Relaxed structures from a DFT study of atomic N adsorbed on Rh(111) precovered with 6.0 N per nm²

They can include metastable forms and reference structures, such as a clean host or a free molecule. Learned potentials proposed many of the starting structures, and made any amorphous part.

A slab (N7Rh64), relaxed in rev-vdW-DF2 with the first 32 atoms held:
71
Lattice="10.7803 0 0 -5.3901 9.336 0 0 0 20" pbc="T T F"
Rh 0 1.556 6
Rh 2.695 1.556 6
Rh 5.39 1.556 6
Rh 8.085 1.556 6
Rh -1.347 3.89 6
Rh 1.347 3.89 6
Rh 4.043 3.89 6
Rh 6.738 3.89 6
Rh -2.695 6.224 6
Rh 0 6.224 6
Rh 2.695 6.224 6
Rh 5.39 6.224 6
Rh -4.043 8.558 6
Rh -1.348 8.558 6
Rh 1.348 8.558 6
Rh 4.043 8.558 6
Rh 1.347 0.778 8.2
Rh 4.043 0.778 8.2
Rh 6.738 0.778 8.2
Rh 9.433 0.778 8.2
Rh 0 3.112 8.2
Rh 2.695 3.112 8.2
Rh 5.39 3.112 8.2
Rh 8.085 3.112 8.2
Rh -1.347 5.446 8.2
Rh 1.347 5.446 8.2
Rh 4.043 5.446 8.2
Rh 6.738 5.446 8.2
Rh -2.695 7.78 8.2
Rh 0 7.78 8.2
Rh 2.695 7.78 8.2
Rh 5.39 7.78 8.2
Rh 2.696 0.004 10.345
Rh 6.733 2.34 10.329
Rh 0.008 4.665 10.349
Rh 1.338 6.987 10.332
Rh -5.381 9.334 10.325
Rh 1.352 2.318 10.405
Rh 4.054 2.338 10.376
Rh 9.43 2.331 10.363
Rh -2.693 4.672 10.372
Rh 2.685 4.67 10.362
Rh 5.395 4.668 10.362
Rh -4.039 7.016 10.363
Rh -1.345 6.99 10.383
Rh 4.046 7.011 10.364
Rh -0.008 9.322 10.372
Rh 2.692 9.33 10.377
Rh -0.073 1.538 12.604
Rh 5.398 1.515 12.593
Rh 8.071 1.55 12.6
Rh -1.385 3.836 12.583
Rh 3.97 3.919 12.623
Rh -2.748 6.207 12.634
Rh 5.372 6.186 12.638
Rh 2.739 6.25 12.61
Rh -1.332 8.501 12.586
Rh 4.011 8.525 12.586
Rh 1.335 8.57 12.584
Rh -0.006 6.189 12.731
Rh -4.053 8.576 12.706
Rh 2.754 1.555 12.817
Rh 1.318 3.824 12.796
Rh 6.699 3.898 12.808
N 10.63 0.037 13.713
N 6.711 2.207 13.735
N 1.448 7.081 13.706
N -0.173 4.566 13.769
N 6.71 5.537 13.823
N -2.579 9.224 13.765
N 2.787 3.169 13.859

A slab (N7Rh64), relaxed in rev-vdW-DF2 with the first 32 atoms held:
71
Lattice="10.7803 0 0 -5.3901 9.336 0 0 0 20" pbc="T T F"
Rh 0 1.556 6
Rh 2.695 1.556 6
Rh 5.39 1.556 6
Rh 8.085 1.556 6
Rh -1.347 3.89 6
Rh 1.347 3.89 6
Rh 4.043 3.89 6
Rh 6.738 3.89 6
Rh -2.695 6.224 6
Rh 0 6.224 6
Rh 2.695 6.224 6
Rh 5.39 6.224 6
Rh -4.043 8.558 6
Rh -1.348 8.558 6
Rh 1.348 8.558 6
Rh 4.043 8.558 6
Rh 1.347 0.778 8.2
Rh 4.043 0.778 8.2
Rh 6.738 0.778 8.2
Rh 9.433 0.778 8.2
Rh 0 3.112 8.2
Rh 2.695 3.112 8.2
Rh 5.39 3.112 8.2
Rh 8.085 3.112 8.2
Rh -1.347 5.446 8.2
Rh 1.347 5.446 8.2
Rh 4.043 5.446 8.2
Rh 6.738 5.446 8.2
Rh -2.695 7.78 8.2
Rh 0 7.78 8.2
Rh 2.695 7.78 8.2
Rh 5.39 7.78 8.2
Rh 4.041 2.333 10.329
Rh -2.688 4.666 10.332
Rh 1.354 7.018 10.331
Rh -2.694 9.333 10.347
Rh 5.39 0.007 10.404
Rh 1.366 2.32 10.36
Rh 6.734 2.342 10.369
Rh 9.438 2.324 10.37
Rh 0.006 4.675 10.374
Rh 2.688 4.665 10.362
Rh 5.399 4.664 10.363
Rh -1.349 7.009 10.363
Rh 4.031 7.006 10.357
Rh 6.733 6.994 10.375
Rh 2.697 9.331 10.352
Rh 5.392 9.329 10.389
Rh 0.012 1.64 12.631
Rh 5.408 1.621 12.598
Rh 8.05 1.617 12.577
Rh 1.322 3.88 12.639
Rh 6.707 3.929 12.6
Rh 4.033 3.989 12.602
Rh -2.683 6.235 12.598
Rh -0.05 6.249 12.584
Rh 2.648 6.181 12.607
Rh 5.308 6.246 12.623
Rh -1.377 8.539 12.596
Rh 2.724 1.571 12.705
Rh 1.342 8.573 12.732
Rh -1.339 3.894 12.809
Rh -4.086 8.545 12.775
Rh 4.049 8.624 12.791
N 4.147 2.472 13.702
N 7.971 4.748 13.73
N 1.283 6.873 13.715
N 8.047 0.206 13.767
N 0.087 3.09 13.842
N 5.342 7.671 13.842
N -2.629 9.284 13.76

A slab (N7Rh64), relaxed in rev-vdW-DF2 with the first 32 atoms held:
71
Lattice="10.7803 0 0 -5.3901 9.336 0 0 0 20" pbc="T T F"
Rh 0 1.556 6
Rh 2.695 1.556 6
Rh 5.39 1.556 6
Rh 8.085 1.556 6
Rh -1.347 3.89 6
Rh 1.347 3.89 6
Rh 4.043 3.89 6
Rh 6.738 3.89 6
Rh -2.695 6.224 6
Rh 0 6.224 6
Rh 2.695 6.224 6
Rh 5.39 6.224 6
Rh -4.043 8.558 6
Rh -1.348 8.558 6
Rh 1.348 8.558 6
Rh 4.043 8.558 6
Rh 1.347 0.778 8.2
Rh 4.043 0.778 8.2
Rh 6.738 0.778 8.2
Rh 9.433 0.778 8.2
Rh 0 3.112 8.2
Rh 2.695 3.112 8.2
Rh 5.39 3.112 8.2
Rh 8.085 3.112 8.2
Rh -1.347 5.446 8.2
Rh 1.347 5.446 8.2
Rh 4.043 5.446 8.2
Rh 6.738 5.446 8.2
Rh -2.695 7.78 8.2
Rh 0 7.78 8.2
Rh 2.695 7.78 8.2
Rh 5.39 7.78 8.2
Rh 5.384 4.662 10.33
Rh -1.328 7.005 10.346
Rh 1.353 7.015 10.325
Rh 5.389 9.335 10.345
Rh 5.397 0.004 10.356
Rh 8.095 0.01 10.404
Rh 1.332 2.319 10.36
Rh 4.04 2.342 10.367
Rh 6.732 2.346 10.369
Rh 9.429 2.329 10.352
Rh 0.015 4.662 10.361
Rh 2.696 4.672 10.373
Rh 8.084 4.66 10.363
Rh -4.035 6.991 10.383
Rh 4.046 6.998 10.36
Rh -2.7 9.331 10.356
Rh 5.394 1.474 12.623
Rh 2.733 1.603 12.625
Rh 1.383 3.857 12.623
Rh 6.768 3.942 12.593
Rh -1.331 3.998 12.583
Rh -2.632 6.236 12.646
Rh 0.022 6.192 12.596
Rh 5.361 6.217 12.591
Rh 2.71 6.262 12.596
Rh 4.089 8.512 12.6
Rh -1.402 8.586 12.626
Rh -0.025 1.548 12.7
Rh 8.037 1.602 12.801
Rh 4.046 3.865 12.808
Rh -3.994 8.526 12.754
Rh 1.352 8.556 12.764
N -1.352 2.532 13.719
N 5.499 4.734 13.728
N 1.356 6.869 13.735
N 2.615 3.062 13.828
N -2.571 7.72 13.823
N 5.335 9.255 13.757
N 6.638 0.811 13.853

A slab (N7Rh64), relaxed in rev-vdW-DF2 with the first 32 atoms held:
71
Lattice="10.7803 0 0 -5.3901 9.336 0 0 0 20" pbc="T T F"
Rh 0 1.556 6
Rh 2.695 1.556 6
Rh 5.39 1.556 6
Rh 8.085 1.556 6
Rh -1.347 3.89 6
Rh 1.347 3.89 6
Rh 4.043 3.89 6
Rh 6.738 3.89 6
Rh -2.695 6.224 6
Rh 0 6.224 6
Rh 2.695 6.224 6
Rh 5.39 6.224 6
Rh -4.043 8.558 6
Rh -1.348 8.558 6
Rh 1.348 8.558 6
Rh 4.043 8.558 6
Rh 1.347 0.778 8.2
Rh 4.043 0.778 8.2
Rh 6.738 0.778 8.2
Rh 9.433 0.778 8.2
Rh 0 3.112 8.2
Rh 2.695 3.112 8.2
Rh 5.39 3.112 8.2
Rh 8.085 3.112 8.2
Rh -1.347 5.446 8.2
Rh 1.347 5.446 8.2
Rh 4.043 5.446 8.2
Rh 6.738 5.446 8.2
Rh -2.695 7.78 8.2
Rh 0 7.78 8.2
Rh 2.695 7.78 8.2
Rh 5.39 7.78 8.2
Rh -1.339 2.351 10.33
Rh 0.005 4.662 10.348
Rh 5.384 4.661 10.328
Rh -4.038 6.996 10.344
Rh 4.047 6.992 10.34
Rh -0.004 0.01 10.355
Rh 5.39 0.001 10.352
Rh 8.092 0.01 10.38
Rh 1.341 2.337 10.36
Rh 4.043 2.322 10.373
Rh 6.741 2.348 10.366
Rh -2.686 4.667 10.387
Rh 2.698 4.657 10.389
Rh -1.349 7.004 10.366
Rh 1.351 6.997 10.361
Rh -2.691 9.332 10.366
Rh -0.017 1.497 12.601
Rh 2.621 1.613 12.622
Rh 5.417 1.575 12.587
Rh 8.056 1.591 12.579
Rh 6.754 3.919 12.591
Rh -2.7 6.283 12.63
Rh -0.003 6.29 12.568
Rh 2.7 6.324 12.62
Rh 5.398 6.258 12.576
Rh 4.073 8.538 12.645
Rh -1.332 3.919 12.723
Rh -4.074 8.592 12.65
Rh 4.042 3.893 12.789
Rh 1.393 3.962 12.791
Rh -1.392 8.602 12.799
Rh 1.378 8.579 12.795
N 9.405 2.213 13.695
N 5.495 4.781 13.704
N -0.004 4.882 13.748
N 5.383 0.153 13.777
N -2.814 7.757 13.805
N 2.812 7.759 13.833
N 2.7 3.02 13.851

A slab (N6Rh64), relaxed in rev-vdW-DF2 with the first 32 atoms held:
70
Lattice="10.7803 0 0 -5.3901 9.336 0 0 0 20" pbc="T T F"
Rh 0 1.556 6
Rh 2.695 1.556 6
Rh 5.39 1.556 6
Rh 8.085 1.556 6
Rh -1.347 3.89 6
Rh 1.347 3.89 6
Rh 4.043 3.89 6
Rh 6.738 3.89 6
Rh -2.695 6.224 6
Rh 0 6.224 6
Rh 2.695 6.224 6
Rh 5.39 6.224 6
Rh -4.043 8.558 6
Rh -1.348 8.558 6
Rh 1.348 8.558 6
Rh 4.043 8.558 6
Rh 1.347 0.778 8.2
Rh 4.043 0.778 8.2
Rh 6.738 0.778 8.2
Rh 9.433 0.778 8.2
Rh 0 3.112 8.2
Rh 2.695 3.112 8.2
Rh 5.39 3.112 8.2
Rh 8.085 3.112 8.2
Rh -1.347 5.446 8.2
Rh 1.347 5.446 8.2
Rh 4.043 5.446 8.2
Rh 6.738 5.446 8.2
Rh -2.695 7.78 8.2
Rh 0 7.78 8.2
Rh 2.695 7.78 8.2
Rh 5.39 7.78 8.2
Rh 6.729 2.345 10.347
Rh 5.379 4.666 10.333
Rh 1.349 7.016 10.334
Rh -5.382 9.329 10.333
Rh 5.395 0.002 10.367
Rh 8.089 0.002 10.391
Rh 1.345 2.318 10.353
Rh 4.042 2.342 10.368
Rh 9.43 2.327 10.357
Rh 0.009 4.669 10.359
Rh 2.692 4.673 10.383
Rh 8.081 4.673 10.362
Rh -1.332 7.008 10.351
Rh 4.042 7.001 10.366
Rh 6.738 6.997 10.384
Rh -2.697 9.33 10.362
Rh -1.352 3.891 12.547
Rh 5.408 1.477 12.631
Rh -0.054 1.593 12.595
Rh 2.749 1.606 12.633
Rh 8.052 1.614 12.633
Rh 1.321 3.84 12.638
Rh 6.786 3.923 12.594
Rh -2.642 6.23 12.638
Rh -0.01 6.154 12.593
Rh 5.352 6.213 12.592
Rh 2.688 6.268 12.594
Rh 4.069 8.534 12.602
Rh -1.426 8.582 12.636
Rh 4.03 3.878 12.788
Rh -4.033 8.556 12.782
Rh 1.342 8.573 12.806
N 10.675 0.088 13.714
N 5.502 4.722 13.713
N 1.308 6.873 13.716
N 6.757 0.891 13.817
N 2.592 3.072 13.816
N -2.62 7.718 13.818
